Relaxed point defects in Ga5Sc3O12 (Cm)

Each is one defect in a periodic cell, named by the atoms that it adds and removes. Nearby atoms may have rearranged, and its site needn't be the most stable one. Unless it was free, the lattice is the bulk crystal's, which may come from another functional.

O in place of one Sc atom (Ga25O61Sc14, charge -4, atomic moments summing to 0.9 μB), loosely relaxed in r2SCAN:
100
Lattice="6.3318 -7.8361 -0.0022 6.3318 7.8361 -0.0022 -2.6172 0 11.5482" pbc="T T T"
O 8.609 1.744 0.528
O 8.589 -1.552 0.588
O 8.137 4.736 0.596
O 7.872 -4.691 0.709
O 1.873 0.04 0.651
Ga 10.926 -0.01 1.249
Ga 4.763 4.656 1.159
Ga 4.866 -4.653 1.273
Ga 4.823 -1.485 1.266
Ga 4.84 1.535 1.27
O 5.69 -6.3 1.513
O 5.797 -3.049 1.512
O 5.773 0.018 1.501
O 5.809 3.105 1.485
O 5.68 6.292 1.534
Sc 7.891 -2.893 1.829
Sc 1.389 -1.58 1.848
Sc 7.87 2.991 1.813
Sc 1.385 1.592 1.925
O 3.563 -4.591 2.605
O 3.48 -1.533 2.596
O 3.488 1.594 2.596
O 3.555 4.671 2.626
O 9.965 0.035 2.783
O 7.726 -4.684 3.384
O 1.36 0.005 3.383
O 7.723 4.746 3.363
O 7.788 -1.68 3.481
O 7.792 1.761 3.473
Ga 3.349 -3.103 3.954
Ga 9.651 -1.491 3.973
Ga 3.36 0.033 3.952
Ga 9.644 1.559 3.974
Ga 3.356 3.184 3.952
O 5.326 -6.208 4.345
O 5.313 -3.069 4.31
O 5.32 0.045 4.314
O 5.318 3.151 4.303
O 5.314 6.276 4.354
Ga 6.328 -1.508 4.529
Ga 6.334 1.597 4.535
Ga 6.299 -4.631 4.554
Ga -0.081 0.026 4.567
Ga 6.301 4.713 4.562
O 3.087 -1.523 5.139
O 3.087 1.589 5.142
O 3.118 4.722 5.147
O 3.134 -4.649 5.157
O 9.385 0.042 5.21
O 6.876 -4.643 6.296
O 6.824 -1.512 6.312
O 0.504 0.014 6.316
O 6.82 1.61 6.321
O 6.853 4.733 6.325
Ga 3.597 -4.657 6.918
Ga 3.577 -1.531 6.901
Ga 9.957 0.052 6.92
Ga 3.588 1.609 6.907
Ga 3.579 4.722 6.895
O 4.554 -6.216 7.23
O 4.526 -3.084 7.228
O 4.514 0.034 7.236
O 4.538 3.167 7.189
O 4.522 6.294 7.199
Sc 6.583 -3.084 7.575
Sc 0.216 -1.545 7.625
Sc 6.577 0.046 7.584
Sc 0.282 1.616 7.563
Sc 6.567 3.172 7.614
O 2.283 -1.542 8.238
O 8.652 0.088 8.229
O 2.282 4.732 8.214
O 2.302 -4.648 8.253
O 2.306 1.617 8.251
O 6.459 -4.668 8.995
O 0.211 0.078 9.047
O 6.543 -1.533 9.064
O 6.536 1.586 9.051
O 6.44 4.721 9.094
Sc 8.63 -1.477 9.654
Sc 2.266 0.03 9.748
Sc 2.197 -3.077 9.769
Sc 8.579 1.636 9.777
Sc 2.152 3.174 9.853
O 4.372 6.438 9.932
O 4.267 3.05 9.996
O 4.3 -6.162 10.087
O 4.264 -3.021 10.11
O 4.301 0.027 10.116
Ga 5.269 -4.563 10.433
Ga -1.057 0.125 10.405
Ga 5.008 4.727 10.386
Ga 5.3 -1.495 10.482
Ga 5.284 1.573 10.452
O 2.729 4.856 10.877
O 1.921 -4.629 11.008
O 1.784 -1.53 10.995
O 8.221 0.028 10.957
O 1.808 1.508 10.999
O 0.855 3.96 11.401

O in place of one Ga atom (Ga24O61Sc15, charge +1, atomic moments summing to 1.7 μB), loosely relaxed in r2SCAN:
100
Lattice="6.3318 -7.8361 -0.0022 6.3318 7.8361 -0.0022 -2.6172 0 11.5482" pbc="T T T"
O 8.307 -4.678 0.583
O 8.317 -1.569 0.569
O 1.924 0.014 0.589
O 8.273 1.609 0.573
O 8.222 4.738 0.589
O 11.432 -0.304 0.925
Ga 4.721 4.657 1.144
Ga 4.93 1.575 1.245
O 5.79 6.296 1.174
Ga 4.85 -4.633 1.319
Ga 4.914 -1.509 1.252
O 5.825 3.199 1.441
O 5.858 -3.077 1.482
O 5.909 0.028 1.494
Sc 7.88 -3.106 1.844
Sc 8.001 0.016 1.815
Sc 7.864 3.156 1.841
O 5.933 -6.027 1.875
Sc 1.642 -1.533 1.854
Sc 1.666 1.598 1.853
O 3.537 -4.638 2.612
O 3.604 -1.535 2.584
O 3.642 1.579 2.597
O 3.592 4.732 2.571
O 9.866 0.025 2.72
O 7.793 -1.559 3.336
O 1.5 0.017 3.327
O 7.773 1.599 3.335
O 7.787 4.741 3.329
O 7.871 -4.66 3.355
Ga 3.431 -3.132 4.003
Ga 9.779 -1.525 3.964
Ga 3.446 0.01 4.006
Ga 9.731 1.57 3.965
Ga 3.455 3.152 3.989
O 5.436 -6.221 4.119
O 5.422 6.27 4.16
O 5.394 -3.116 4.259
O 5.385 0.009 4.293
O 5.396 3.137 4.263
Ga 6.415 -4.651 4.507
Ga 6.374 -1.547 4.537
Ga 0.037 0.001 4.473
Ga 6.364 4.704 4.536
Ga 6.366 1.57 4.554
O 3.155 -4.713 5.136
O 3.135 -1.566 5.132
O 3.144 1.576 5.13
O 3.181 4.729 5.105
O 9.494 0.021 5.17
O 0.493 -0.012 6.248
O 6.868 -4.714 6.271
O 6.896 -1.572 6.298
O 6.902 1.563 6.311
O 6.881 4.687 6.295
Ga 3.572 -4.713 6.925
Ga 3.57 -1.571 6.921
Ga 9.925 -0.005 6.945
Ga 3.586 1.554 6.909
Ga 3.605 4.68 6.88
O 4.521 -6.269 7.238
O 4.505 -3.141 7.209
O 4.528 -0.011 7.215
O 4.537 3.115 7.206
O 4.519 6.251 7.225
Sc 6.541 -3.153 7.532
Sc 0.242 1.55 7.53
Sc 0.241 -1.574 7.552
Sc 6.57 -0.01 7.56
Sc 6.573 3.126 7.571
O 2.276 1.534 8.23
O 2.282 4.649 8.197
O 2.296 -4.735 8.299
O 2.275 -1.588 8.259
O 8.63 -0.004 8.309
O 6.446 -4.731 9.021
O 6.491 -1.571 9.046
O 0.125 -0.004 9.035
O 6.496 1.536 9.094
O 6.478 4.685 9.059
Sc 8.555 -1.689 9.607
Sc 2.167 -0.02 9.748
Sc 8.521 1.598 9.749
Sc 2.157 3.071 9.714
Sc 2.169 -3.132 9.793
O 4.218 -3.142 10.102
O 4.213 -0.017 10.099
O 4.202 3.13 10.076
O 4.222 6.258 10.068
O 4.196 -6.281 10.199
Ga 5.182 -4.703 10.371
Ga 5.18 -1.58 10.363
Ga -1.152 -0.015 10.367
Ga 5.143 1.561 10.368
Ga 5.166 4.688 10.363
O 1.755 4.669 10.917
O 1.8 -1.563 11.028
O 1.827 1.549 11.016
O 1.866 -4.743 11.074
O 8.309 -0.203 11.184

O in place of one Ga atom (Ga24O61Sc15, charge +3), loosely relaxed in r2SCAN:
100
Lattice="6.3318 -7.8361 -0.0022 6.3318 7.8361 -0.0022 -2.6172 0 11.5482" pbc="T T T"
O 8.337 -1.563 0.545
O 8.22 -4.711 0.589
O 1.883 0.022 0.602
O 8.285 1.606 0.564
O 8.208 4.74 0.58
O 11.415 -0.282 0.956
Ga 4.735 4.624 1.128
Ga 4.942 1.555 1.232
O 5.752 6.35 1.221
Ga 4.939 -1.538 1.26
Ga 4.863 -4.65 1.369
O 5.834 3.179 1.434
O 5.881 -3.112 1.518
O 5.92 0.009 1.488
Sc 7.915 -3.106 1.822
Sc 7.974 0.013 1.78
Sc 7.857 3.162 1.818
Sc 1.698 -1.543 1.858
Sc 1.718 1.587 1.883
O 5.893 -6.07 2.307
O 3.529 -4.66 2.62
O 3.63 -1.552 2.59
O 3.658 1.572 2.588
O 3.619 4.743 2.554
O 9.906 0.042 2.678
O 7.934 -4.638 3.347
O 7.838 -1.538 3.33
O 1.536 0.003 3.33
O 7.762 1.58 3.324
O 7.807 4.731 3.328
O 5.58 -6.153 3.761
Ga 9.8 -1.543 3.947
Ga 9.614 1.602 3.945
Ga 3.441 -3.128 4.014
Ga 3.471 0 4.027
Ga 3.496 3.145 4
O 5.438 6.257 4.109
O 5.419 -3.091 4.247
O 5.416 3.137 4.25
O 5.398 0.01 4.287
Ga 6.521 -4.541 4.512
Ga 6.406 -1.523 4.531
Ga 0.098 -0.067 4.464
Ga 6.382 4.695 4.531
Ga 6.357 1.57 4.566
O 3.217 -4.728 5.13
O 3.131 -1.572 5.138
O 9.618 0.054 5.116
O 3.154 1.572 5.125
O 3.201 4.734 5.096
O 0.432 0.01 6.231
O 6.843 -4.74 6.263
O 6.93 -1.577 6.289
O 6.94 1.564 6.303
O 6.883 4.693 6.291
Ga 3.571 -4.709 6.938
Ga 3.565 -1.574 6.932
Ga 9.929 -0.007 6.942
Ga 3.574 1.546 6.914
Ga 3.605 4.673 6.882
O 4.506 -6.27 7.238
O 4.506 -3.141 7.201
O 4.529 -0.014 7.21
O 4.532 3.106 7.196
O 4.505 6.249 7.241
Sc 6.531 -3.15 7.532
Sc 6.566 -0.011 7.548
Sc 0.238 -1.583 7.558
Sc 0.221 1.546 7.557
Sc 6.56 3.125 7.564
O 2.259 1.522 8.231
O 2.273 4.637 8.193
O 2.286 -4.723 8.306
O 2.264 -1.598 8.265
O 8.628 -0.009 8.307
O 6.43 -4.729 9.022
O 6.488 -1.571 9.036
O 0.117 -0.02 9.036
O 6.497 1.535 9.088
O 6.461 4.683 9.064
Sc 8.533 -1.707 9.58
Sc 8.521 1.609 9.708
Sc 2.145 3.057 9.71
Sc 2.155 -3.136 9.813
Sc 2.161 -0.038 9.755
O 4.202 -3.139 10.105
O 4.206 -0.018 10.102
O 4.185 3.121 10.08
O 4.182 6.266 10.118
O 4.178 -6.303 10.177
Ga 5.169 -1.583 10.339
Ga 5.147 -4.713 10.359
Ga -1.153 -0.016 10.368
Ga 5.14 1.559 10.354
Ga 5.137 4.682 10.354
O 1.751 4.667 10.918
O 1.804 1.538 11.019
O 1.935 -4.795 11.132
O 1.793 -1.58 11.052
O 8.226 -0.241 11.29

O in place of one Ga atom (Ga24O61Sc15, charge -1), loosely relaxed in r2SCAN:
100
Lattice="6.3318 -7.8361 -0.0022 6.3318 7.8361 -0.0022 -2.6172 0 11.5482" pbc="T T T"
O 8.435 -4.643 0.569
O 8.301 -1.565 0.578
O 1.983 -0.009 0.558
O 8.282 1.599 0.582
O 8.25 4.728 0.592
O 11.24 -0.498 0.931
O 5.865 6.221 1.138
Ga 4.755 4.669 1.163
Ga 4.886 -4.682 1.297
Ga 4.912 -1.509 1.252
Ga 4.917 1.57 1.259
O 5.851 -3.071 1.471
O 5.91 0.028 1.497
O 5.835 3.18 1.45
O 6.038 -5.992 1.573
Sc 7.873 -3.125 1.836
Sc 1.601 -1.519 1.83
Sc 1.555 1.603 1.805
Sc 8.049 0.012 1.863
Sc 7.883 3.148 1.85
O 3.556 -4.641 2.611
O 3.593 -1.532 2.58
O 3.633 1.58 2.608
O 3.59 4.74 2.576
O 9.822 0.049 2.804
O 7.756 -1.591 3.341
O 1.476 0.016 3.327
O 7.734 1.628 3.345
O 7.777 4.746 3.328
O 7.849 -4.669 3.362
Ga 3.421 -3.142 3.985
Ga 9.75 -1.493 3.979
Ga 3.424 0.021 3.978
Ga 9.742 1.545 4.005
Ga 3.435 3.154 3.968
O 5.406 6.276 4.195
O 5.375 -3.139 4.275
O 5.369 0.001 4.299
O 5.377 3.15 4.28
O 5.364 -6.246 4.35
Ga 6.376 -4.701 4.504
Ga 6.347 -1.566 4.536
Ga 0.009 0.024 4.484
Ga 6.356 4.712 4.538
Ga 6.336 1.572 4.55
O 3.138 -1.566 5.122
O 3.143 1.578 5.135
O 3.173 4.731 5.107
O 3.109 -4.704 5.15
O 9.405 0.007 5.243
O 6.898 -4.702 6.273
O 6.871 -1.573 6.298
O 0.545 -0.029 6.259
O 6.87 1.56 6.311
O 6.885 4.68 6.296
Ga 3.575 -4.72 6.929
Ga 3.582 -1.575 6.905
Ga 3.603 1.554 6.906
Ga 3.616 4.684 6.878
Ga 9.929 -0.004 6.975
O 4.516 -3.146 7.209
O 4.537 -0.015 7.215
O 4.549 3.118 7.213
O 4.542 6.252 7.207
O 4.536 -6.27 7.254
Sc 6.562 -3.156 7.534
Sc 0.256 1.55 7.515
Sc 0.256 -1.576 7.553
Sc 6.589 -0.012 7.571
Sc 6.599 3.118 7.583
O 2.294 -1.587 8.249
O 2.295 1.537 8.229
O 2.298 4.656 8.194
O 2.305 -4.745 8.3
O 8.629 -0.001 8.318
O 6.48 -4.725 9.016
O 6.491 -1.581 9.045
O 0.142 -0.002 9.032
O 6.5 4.682 9.049
O 6.504 1.533 9.096
Sc 8.568 -1.667 9.643
Sc 2.174 -0.02 9.746
Sc 2.178 3.083 9.717
Sc 2.192 -3.144 9.783
Sc 8.542 1.57 9.848
O 4.27 6.234 10.008
O 4.251 -6.254 10.122
O 4.241 -3.15 10.105
O 4.226 -0.018 10.086
O 4.228 3.128 10.078
Ga 5.229 -4.699 10.391
Ga 5.192 -1.579 10.373
Ga -1.164 -0.015 10.362
Ga 5.162 1.555 10.38
Ga 5.204 4.681 10.369
O 1.778 4.665 10.922
O 1.797 -4.696 11.041
O 1.825 -1.561 11.015
O 1.864 1.549 11.01
O 8.45 -0.172 11.073

O in place of one Ga atom (Ga24O61Sc15, charge -3), loosely relaxed in r2SCAN:
100
Lattice="6.3318 -7.8361 -0.0022 6.3318 7.8361 -0.0022 -2.6172 0 11.5482" pbc="T T T"
O 1.43 0.003 0.346
O 8.312 -4.703 0.558
O 8.237 -1.564 0.566
O 8.235 1.564 0.566
O 8.311 4.701 0.558
O 2.781 -0.001 0.929
Ga 4.879 -4.708 1.212
Ga 4.869 -1.576 1.235
Ga 11.264 0 1.203
Ga 4.868 1.575 1.236
Ga 4.879 4.707 1.213
O 5.852 -6.251 1.503
O 5.86 -3.148 1.485
O 5.838 0 1.497
O 5.859 3.147 1.487
O 5.852 6.25 1.502
Sc 1.624 -1.521 1.748
Sc 7.904 -3.158 1.793
Sc 7.903 0 1.8
Sc 1.624 1.52 1.75
Sc 7.903 3.157 1.794
O 3.587 -4.716 2.569
O 3.648 -1.644 2.649
O 9.93 0 2.555
O 3.587 4.715 2.569
O 3.648 1.643 2.65
O 7.805 -4.718 3.303
O 7.79 -1.569 3.313
O 1.487 -0.001 3.331
O 7.79 1.568 3.313
O 7.806 4.716 3.304
Ga 3.438 -3.136 3.972
Ga 9.764 -1.565 3.951
Ga 3.423 -0.001 3.993
Ga 9.764 1.563 3.952
Ga 3.438 3.135 3.973
O 5.385 -6.276 4.239
O 5.385 6.275 4.239
O 5.402 -3.161 4.266
O 5.387 -0.001 4.256
O 5.402 3.16 4.267
Ga 6.392 -4.727 4.525
Ga 6.358 -1.579 4.516
Ga 0.041 -0.001 4.524
Ga 6.358 1.577 4.516
Ga 6.392 4.727 4.525
O 3.13 -4.702 5.097
O 3.144 -1.57 5.135
O 9.465 -0.001 5.097
O 3.143 1.568 5.135
O 3.129 4.7 5.096
O 6.905 -4.715 6.272
O 6.884 -1.57 6.261
O 0.577 -0.001 6.256
O 6.884 1.568 6.261
O 6.905 4.714 6.272
Ga 3.567 -4.711 6.894
Ga 3.571 -1.571 6.922
Ga 9.914 -0.001 6.908
Ga 3.572 1.569 6.922
Ga 3.566 4.709 6.894
O 4.526 -6.267 7.106
O 4.525 6.265 7.106
O 4.518 -3.147 7.17
O 4.522 -0.001 7.169
O 4.518 3.145 7.169
Sc 6.572 -3.152 7.539
Sc 6.573 -0.001 7.547
Sc 6.572 3.151 7.538
Sc 0.219 -1.525 7.615
Sc 0.221 1.523 7.614
O 2.252 -4.696 8.188
O 8.588 -0.001 8.195
O 2.252 4.695 8.189
O 2.303 -1.594 8.252
O 2.303 1.592 8.251
O 0.221 0 8.912
O 6.487 -4.68 9.021
O 6.427 -1.564 8.993
O 6.426 1.563 8.993
O 6.488 4.678 9.021
Sc 2.198 -3.168 9.73
Sc 8.556 -1.555 9.745
Sc 8.552 1.553 9.745
Sc 2.197 3.165 9.73
Sc 2.037 -0.001 9.759
O 4.077 -6.083 9.97
O 4.081 6.084 9.97
O 4.231 -3.127 10.099
O 4.178 -0.001 10.085
O 4.231 3.126 10.097
Ga 5.168 -4.745 10.332
Ga 5.152 -1.553 10.33
Ga 5.15 1.552 10.33
Ga 5.168 4.742 10.331
O 1.734 -4.691 11.012
O 1.882 -1.623 10.999
O 8.075 -0.001 11.02
O 1.883 1.622 11
O 1.738 4.69 11.012

O in place of one Ga atom (Ga24O61Sc15, charge -5), loosely relaxed in r2SCAN:
100
Lattice="6.3318 -7.8361 -0.0022 6.3318 7.8361 -0.0022 -2.6172 0 11.5482" pbc="T T T"
O 8.332 -4.692 0.543
O 8.264 -1.594 0.546
O 8.264 1.591 0.547
O 8.332 4.69 0.544
O 0.79 -0.002 0.673
O 3.242 0.001 0.989
Ga 4.827 -4.602 1.23
Ga 4.705 -1.407 1.216
Ga 11.609 -0.001 1.156
Ga 4.709 1.407 1.216
Ga 4.827 4.601 1.23
O 5.779 -3.018 1.477
O 5.935 -0.002 1.502
O 5.78 3.018 1.476
O 5.826 -6.047 1.655
Sc 1.659 -1.447 1.67
Sc 1.659 1.444 1.668
O 5.827 6.046 1.659
Sc 7.81 -3.169 1.79
Sc 7.985 -0.002 1.76
Sc 7.812 3.167 1.789
O 10.022 -0.001 2.533
O 3.519 -4.697 2.573
O 3.519 4.695 2.573
O 3.615 -1.686 2.738
O 3.615 1.684 2.736
O 7.776 -4.696 3.313
O 7.789 -1.557 3.3
O 7.79 1.556 3.299
O 7.776 4.698 3.311
O 1.495 0 3.36
Ga 9.785 -1.551 3.888
Ga 9.785 1.549 3.888
Ga 3.388 -3.151 3.973
Ga 3.386 0 3.993
Ga 3.387 3.148 3.971
O 5.369 -6.288 4.322
O 5.38 -3.168 4.29
O 5.358 -0.001 4.258
O 5.381 3.167 4.288
O 5.369 6.287 4.323
Ga 6.372 -4.734 4.513
Ga 6.339 -1.579 4.478
Ga 0.05 0 4.528
Ga 6.34 1.578 4.477
Ga 6.372 4.733 4.512
O 3.126 -4.721 5.097
O 9.448 -0.001 5.081
O 3.127 4.719 5.097
O 3.114 -1.574 5.168
O 3.114 1.573 5.168
O 6.863 -1.565 6.238
O 6.864 1.564 6.237
O 6.897 -4.71 6.268
O 0.59 0 6.264
O 6.897 4.708 6.267
Ga 3.583 -4.721 6.88
Ga 3.584 -1.569 6.925
Ga 9.915 -0.001 6.881
Ga 3.583 1.567 6.926
Ga 3.583 4.72 6.88
O 4.535 -6.276 7.113
O 4.536 6.275 7.115
O 4.524 -3.152 7.178
O 4.54 0 7.182
O 4.524 3.151 7.178
Sc 6.586 -3.147 7.523
Sc 6.593 0 7.535
Sc 6.586 3.146 7.523
Sc 0.234 -1.526 7.606
Sc 0.233 1.526 7.607
O 2.26 -4.715 8.165
O 2.306 -1.589 8.233
O 8.6 -0.001 8.186
O 2.306 1.587 8.235
O 2.26 4.714 8.164
O 0.219 -0.001 8.902
O 6.51 -4.675 9.002
O 6.443 -1.557 8.988
O 6.444 1.557 8.988
O 6.509 4.674 9.002
Sc 2.232 -3.175 9.706
Sc 2.233 3.175 9.706
Sc 8.57 -1.55 9.769
Sc 2.023 -0.002 9.778
Sc 8.571 1.548 9.769
O 4.105 -6.069 9.935
O 4.103 6.068 9.938
O 4.265 -3.135 10.061
O 4.195 0 10.062
O 4.266 3.135 10.062
Ga 5.202 -4.742 10.325
Ga 5.157 -1.554 10.327
Ga 5.157 1.554 10.327
Ga 5.202 4.743 10.325
O 1.965 -1.657 10.93
O 1.966 1.655 10.93
O 1.759 -4.679 10.995
O 8.139 -0.001 11.04
O 1.758 4.678 10.996

O in place of one Ga atom (Ga24O61Sc15, charge +2, atomic moments summing to 0.9 μB), loosely relaxed in r2SCAN:
100
Lattice="6.3318 -7.8361 -0.0022 6.3318 7.8361 -0.0022 -2.6172 0 11.5482" pbc="T T T"
O 8.204 -4.712 0.592
O 8.32 -1.571 0.551
O 1.902 0.024 0.598
O 8.274 1.613 0.563
O 8.232 4.729 0.576
O 11.497 -0.268 0.896
Ga 4.743 4.673 1.137
Ga 4.943 1.567 1.238
O 5.807 6.323 1.188
Ga 4.941 -1.529 1.266
Ga 4.858 -4.654 1.382
O 5.825 3.2 1.435
O 5.871 -3.112 1.523
O 5.918 0.02 1.495
Sc 7.909 -3.096 1.826
Sc 1.677 -1.548 1.838
Sc 8.009 0.012 1.79
Sc 7.85 3.157 1.821
Sc 1.707 1.587 1.88
O 5.882 -6.076 2.312
O 3.518 -4.658 2.625
O 3.622 -1.546 2.591
O 3.649 1.579 2.588
O 3.605 4.741 2.556
O 9.871 0.055 2.704
O 7.917 -4.642 3.347
O 7.804 -1.549 3.333
O 1.528 0.002 3.324
O 7.727 1.597 3.323
O 7.801 4.735 3.328
O 5.576 -6.157 3.769
Ga 9.785 -1.514 3.941
Ga 9.597 1.561 3.944
Ga 3.43 -3.131 4.011
Ga 3.458 0.001 4.021
Ga 3.481 3.167 3.995
O 5.43 6.257 4.119
O 5.402 -3.095 4.256
O 5.38 0.011 4.295
O 5.4 3.147 4.257
Ga 6.504 -4.546 4.511
Ga 6.386 -1.526 4.534
Ga 0.085 -0.065 4.456
Ga 6.378 4.7 4.533
Ga 6.339 1.575 4.564
O 3.218 -4.743 5.127
O 3.125 -1.572 5.142
O 3.149 1.58 5.125
O 3.186 4.746 5.099
O 9.587 0.043 5.158
O 0.438 0.01 6.226
O 6.841 -4.742 6.261
O 6.91 -1.579 6.293
O 6.92 1.563 6.304
O 6.892 4.688 6.292
Ga 3.571 -4.718 6.938
Ga 3.567 -1.575 6.934
Ga 3.58 1.552 6.912
Ga 3.603 4.677 6.879
Ga 9.936 -0.01 6.955
O 4.52 -6.269 7.246
O 4.505 -3.146 7.202
O 4.527 -0.013 7.209
O 4.539 3.112 7.195
O 4.521 6.243 7.235
Sc 6.535 -3.152 7.537
Sc 0.243 -1.584 7.558
Sc 6.569 -0.011 7.554
Sc 0.231 1.544 7.559
Sc 6.57 3.122 7.57
O 2.267 1.523 8.23
O 2.274 4.636 8.192
O 2.293 -4.738 8.309
O 2.27 -1.6 8.27
O 8.628 -0.012 8.301
O 6.435 -4.732 9.025
O 6.49 -1.576 9.035
O 0.126 -0.02 9.038
O 6.497 1.534 9.092
O 6.478 4.676 9.064
Sc 8.551 -1.699 9.598
Sc 8.522 1.582 9.738
Sc 2.148 3.059 9.717
Sc 2.163 -3.15 9.818
Sc 2.167 -0.033 9.758
O 4.209 -3.142 10.092
O 4.21 -0.022 10.095
O 4.191 3.123 10.07
O 4.21 6.253 10.08
O 4.191 -6.305 10.171
Ga 5.176 -1.584 10.346
Ga 5.15 -4.715 10.36
Ga -1.153 -0.025 10.368
Ga 5.137 1.557 10.357
Ga 5.151 4.679 10.353
O 1.75 4.665 10.918
O 1.809 -1.581 11.049
O 1.812 1.54 11.02
O 1.948 -4.799 11.138
O 8.296 -0.218 11.198

O in place of one Ga atom (Ga24O61Sc15, charge -2, atomic moments summing to 0.9 μB), loosely relaxed in r2SCAN:
100
Lattice="6.3318 -7.8361 -0.0022 6.3318 7.8361 -0.0022 -2.6172 0 11.5482" pbc="T T T"
O 1.271 0.008 0.346
O 8.293 -4.698 0.559
O 8.246 -1.562 0.561
O 8.247 1.561 0.561
O 8.295 4.697 0.557
O 2.619 0.002 0.752
Ga 4.879 -4.7 1.219
Ga 4.901 -1.578 1.241
Ga 11.244 0 1.225
Ga 4.9 1.579 1.241
Ga 4.879 4.701 1.217
O 5.842 -6.249 1.52
O 5.87 -3.148 1.491
O 5.854 0.001 1.498
O 5.87 3.149 1.49
O 5.844 6.249 1.518
Sc 7.913 -3.137 1.799
Sc 1.586 -1.588 1.779
Sc 7.912 0 1.806
Sc 1.587 1.587 1.783
Sc 7.912 3.137 1.798
O 3.589 -4.702 2.571
O 3.62 -1.605 2.603
O 9.927 -0.001 2.569
O 3.622 1.606 2.606
O 3.59 4.702 2.571
O 7.803 -4.716 3.304
O 7.798 -1.568 3.316
O 1.476 -0.001 3.29
O 7.798 1.568 3.316
O 7.802 4.717 3.302
Ga 3.44 -3.133 3.967
Ga 9.767 -1.564 3.968
Ga 3.429 0 3.981
Ga 9.767 1.563 3.968
Ga 3.441 3.133 3.969
O 5.389 -6.272 4.241
O 5.39 0 4.246
O 5.389 6.271 4.24
O 5.4 -3.146 4.252
O 5.401 3.146 4.252
Ga 6.382 -4.716 4.531
Ga 6.366 -1.572 4.522
Ga 0.043 -0.001 4.518
Ga 6.366 1.571 4.522
Ga 6.383 4.716 4.531
O 3.134 -4.697 5.098
O 3.144 -1.568 5.115
O 9.475 0 5.111
O 3.144 1.567 5.116
O 3.135 4.696 5.099
O 0.58 -0.001 6.249
O 6.91 -4.707 6.271
O 6.893 -1.568 6.267
O 6.893 1.566 6.267
O 6.912 4.705 6.271
Ga 3.57 -4.705 6.895
Ga 3.572 -1.571 6.909
Ga 9.917 -0.001 6.922
Ga 3.572 1.57 6.909
Ga 3.57 4.704 6.896
O 4.522 -6.262 7.133
O 4.524 6.26 7.13
O 4.525 -3.141 7.164
O 4.522 -0.001 7.161
O 4.525 3.141 7.165
Sc 6.578 -3.151 7.539
Sc 6.573 -0.001 7.55
Sc 6.578 3.148 7.539
Sc 0.223 -1.526 7.607
Sc 0.224 1.524 7.607
O 2.272 -4.704 8.214
O 2.307 -1.598 8.246
O 8.59 -0.001 8.211
O 2.307 1.596 8.246
O 2.269 4.699 8.212
O 0.23 -0.001 8.906
O 6.486 -4.681 9.024
O 6.442 -1.566 9.005
O 6.444 1.564 9.006
O 6.488 4.678 9.024
Sc 2.189 -3.154 9.731
Sc 8.553 -1.554 9.748
Sc 2.05 -0.001 9.743
Sc 8.551 1.55 9.748
Sc 2.19 3.152 9.732
O 4.133 -6.157 10.005
O 4.126 6.145 10.002
O 4.226 -3.135 10.097
O 4.183 -0.002 10.078
O 4.227 3.129 10.097
Ga 5.168 -4.74 10.327
Ga 5.15 -1.557 10.327
Ga 5.15 1.552 10.327
Ga 5.166 4.738 10.325
O 1.767 -4.697 11.012
O 1.875 -1.607 11.014
O 8.113 0 11.024
O 1.873 1.605 11.014
O 1.762 4.693 11.013

O in place of one Ga atom (Ga24O61Sc15, charge -4, atomic moments summing to 0.9 μB), loosely relaxed in r2SCAN:
100
Lattice="6.3318 -7.8361 -0.0022 6.3318 7.8361 -0.0022 -2.6172 0 11.5482" pbc="T T T"
O 8.325 -4.695 0.557
O 8.252 -1.581 0.555
O 0.921 0 0.579
O 8.252 1.58 0.554
O 8.325 4.694 0.556
O 3.006 0 0.995
Ga 4.838 -4.653 1.219
Ga 4.762 -1.493 1.215
Ga 11.502 -0.001 1.173
Ga 4.761 1.491 1.214
Ga 4.838 4.651 1.219
O 5.806 -3.079 1.468
O 5.861 -0.001 1.483
O 5.805 3.077 1.468
O 5.83 -6.133 1.624
O 5.83 6.131 1.623
Sc 1.642 -1.479 1.723
Sc 1.642 1.478 1.723
Sc 7.843 -3.164 1.792
Sc 7.95 -0.001 1.774
Sc 7.842 3.163 1.792
O 9.991 -0.001 2.525
O 3.544 -4.706 2.571
O 3.544 4.704 2.571
O 3.633 -1.666 2.698
O 3.633 1.664 2.699
O 7.792 -4.705 3.312
O 7.786 -1.558 3.298
O 7.786 1.557 3.298
O 7.792 4.704 3.312
O 1.494 -0.001 3.367
Ga 9.781 -1.554 3.907
Ga 9.781 1.553 3.907
Ga 3.412 -3.149 3.972
Ga 3.402 -0.001 4.001
Ga 3.412 3.148 3.972
O 5.377 -6.283 4.298
O 5.393 -3.168 4.272
O 5.369 -0.001 4.253
O 5.393 3.167 4.272
O 5.377 6.282 4.298
Ga 6.384 -4.733 4.521
Ga 6.346 -1.579 4.49
Ga 0.046 -0.001 4.538
Ga 6.346 1.578 4.49
Ga 6.384 4.733 4.522
O 3.129 -4.716 5.095
O 9.453 -0.001 5.079
O 3.129 4.714 5.095
O 3.133 -1.576 5.152
O 3.133 1.574 5.152
O 6.871 -1.568 6.244
O 6.871 1.567 6.244
O 6.904 -4.713 6.271
O 0.588 -0.001 6.271
O 6.904 4.712 6.271
Ga 3.58 -4.717 6.884
Ga 3.58 -1.573 6.922
Ga 9.915 -0.001 6.882
Ga 3.58 1.572 6.922
Ga 3.58 4.716 6.883
O 4.532 -6.274 7.108
O 4.532 6.273 7.108
O 4.526 -3.151 7.174
O 4.53 -0.001 7.175
O 4.526 3.149 7.173
Sc 6.585 -3.149 7.529
Sc 6.586 -0.001 7.535
Sc 6.585 3.148 7.529
Sc 0.224 -1.528 7.617
Sc 0.224 1.527 7.617
O 2.261 -4.705 8.172
O 2.309 -1.594 8.242
O 8.598 -0.001 8.183
O 2.309 1.592 8.242
O 2.261 4.703 8.172
O 0.225 0 8.908
O 6.506 -4.67 9.013
O 6.445 -1.557 8.989
O 6.445 1.556 8.989
O 6.506 4.669 9.013
Sc 2.221 -3.175 9.717
Sc 8.58 -1.552 9.746
Sc 2.043 -0.001 9.75
Sc 8.58 1.551 9.746
Sc 2.221 3.173 9.717
O 4.106 -6.063 9.936
O 4.106 6.062 9.936
O 4.253 -3.126 10.081
O 4.194 -0.001 10.072
O 4.253 3.125 10.08
Ga 5.198 -4.736 10.333
Ga 5.165 -1.553 10.326
Ga 5.165 1.552 10.326
Ga 5.197 4.735 10.333
O 1.752 -4.693 10.999
O 1.905 -1.635 10.954
O 8.151 -0.001 11.031
O 1.905 1.634 10.953
O 1.753 4.691 10.998
